Relaxed surfaces of AgAl3As2Se2 (P-4m2)

Miller indices refer to the conventional cell with roughly a = 4.0 Å, c = 12.0 Å. A slab's termination, or an adsorbate's site, needn't be the most stable one. Unless it was free, the lattice is the bulk crystal's, which may come from another functional.

A (001) slab (AgAl3As2Se2), relaxed in r2SCAN with the first 4 atoms held:
8
Lattice="3.989 0 0 0 3.989 0 0 0 24.6104" pbc="T T F"
Al 1.994 1.994 10.336
As 0 1.994 11.753
Al 0 0 13.181
As 1.994 0 14.609
Ag 0 0 7.259
Se 1.994 0 8.886
Al 1.994 1.994 16.089
Se 0 1.994 17.423
